Relaxed point defects in Ga3SbAs4Al4P2 (Imm2)

Each is one defect in a periodic cell, named by the atoms that it adds and removes. Nearby atoms may have rearranged, and its site needn't be the most stable one. Unless it was free, the lattice is the bulk crystal's, which may come from another functional.

One interstitial H atom (Al16As16Ga12HP8Sb4, charge +1), loosely relaxed in r2SCAN:
57
Lattice="-8.0337 0 5.6715 -8.0337 0 -5.6715 2.0084 -14.0762 2.8358" pbc="T T T"
Sb -10.11 -0.001 -4.059
Sb -6.077 -0.003 -4.058
Ga -6.011 -2.203 -2.653
Al -6.018 -9.932 -2.633
Ga -10.045 -2.203 -2.627
Al -6.013 -6.141 -2.535
As -8.022 -9.897 -1.207
As -4.017 -9.888 -1.208
P -8.021 -6.079 -1.193
P -4.005 -6.076 -1.191
As -12.027 -2.156 -1.186
As -8.013 -2.17 -1.231
As -4.012 -2.158 -1.249
Ga -8.255 -0.005 -0.176
Ga -4.022 -0.004 -0.12
Ga -12.127 -0.006 -0.017
Ga -0.047 -0.002 0.005
Ga -8.04 -11.88 0.21
Ga -4.003 -11.884 0.187
Al -12.04 -4.171 0.227
Al -8.025 -4.171 0.23
Al -4.003 -4.155 0.216
Al -12.037 -7.941 0.299
Al -8.02 -7.948 0.298
Al -4.005 -7.943 0.299
H -7.586 -0.001 1.422
As -6.009 -11.912 1.607
As -2.003 -11.922 1.588
P -14.045 -8 1.643
P -10.029 -8.003 1.641
P -6.012 -8.006 1.642
P -1.996 -8.002 1.644
As -14.06 -4.194 1.624
As -10.031 -4.2 1.633
As -6.012 -4.189 1.632
As -1.995 -4.182 1.629
Sb -10.137 0.001 1.613
As -10.018 -11.925 1.656
Sb -5.848 -0.003 1.739
Ga -10.027 -2.21 3.026
Al -10.032 -9.912 3.066
Al -6.017 -9.915 3.068
Al -1.997 -9.928 3.052
Al -10.029 -6.148 3.139
Al -6.013 -6.145 3.136
Al -1.996 -6.139 3.134
Ga -5.993 -2.248 3.099
As -8.038 -2.124 4.444
As -8.022 -9.878 4.471
As -4.003 -9.894 4.47
P -8.022 -6.076 4.477
P -4.004 -6.079 4.476
Ga -8.013 -11.869 5.866
Ga -3.978 -11.837 5.937
Al -8.027 -4.146 5.872
Al -8.018 -7.934 5.977
As -6.024 -11.951 7.283

One interstitial H atom (Al16As16Ga12HP8Sb4, charge -1), loosely relaxed in r2SCAN:
57
Lattice="-8.0337 0 5.6715 -8.0337 0 -5.6715 2.0084 -14.0762 2.8358" pbc="T T T"
Ga -8.036 -0.031 -5.656
Sb -10.05 -0.029 -4.055
Sb -6.017 -0.004 -4.073
Al -6.043 -9.973 -2.642
Al -6.035 -6.154 -2.577
Ga -10.091 -2.219 -2.602
Ga -6.037 -2.177 -2.631
As -8.043 -9.936 -1.217
As -4.019 -9.914 -1.232
P -8.045 -6.095 -1.202
P -4.018 -6.091 -1.223
As -8.048 -2.13 -1.236
As -4.016 -2.141 -1.236
As -12.05 -2.291 -1.129
Ga -12.057 -0.092 -0.036
Ga -8.031 -0.019 0.026
Ga -4.023 -0.013 0.005
Ga -8.031 -11.916 0.223
Ga -4.014 -11.9 0.201
Al -4.015 -4.167 0.183
Al -8.024 -4.146 0.178
Al -8.027 -7.982 0.269
Al -4.016 -7.956 0.266
Al -12.05 -4.495 0.378
Al -12.052 -7.645 0.455
H -12.051 -6.115 1.326
As -10.053 -12 1.608
As -6.011 -11.957 1.626
As -2.021 -11.945 1.627
P -9.985 -8.055 1.646
P -6.025 -8.037 1.606
P -2.009 -8.038 1.608
As -14.125 -4.167 1.644
As -9.977 -4.168 1.64
As -6.025 -4.175 1.593
As -2.006 -4.181 1.595
Sb -6.018 -0.01 1.623
P -14.122 -8.046 1.65
Al -10.029 -9.984 3.029
Ga -10.029 -2.177 3.035
Al -5.977 -9.941 3.066
Al -2.056 -9.938 3.075
Al -10.038 -6.158 3.088
Al -6.046 -6.151 3.063
Al -1.986 -6.153 3.063
Ga -5.971 -2.211 3.068
P -4.015 -6.102 4.304
Sb -8.056 -14.073 4.435
As -8.024 -9.926 4.446
As -8.021 -2.138 4.429
P -8.026 -6.094 4.463
As -4.02 -9.787 4.551
Ga -4.014 -11.859 5.846
Al -8.042 -4.15 5.848
Ga -8.04 -11.897 5.892
Al -8.042 -7.976 5.939
As -6.022 -11.98 7.278
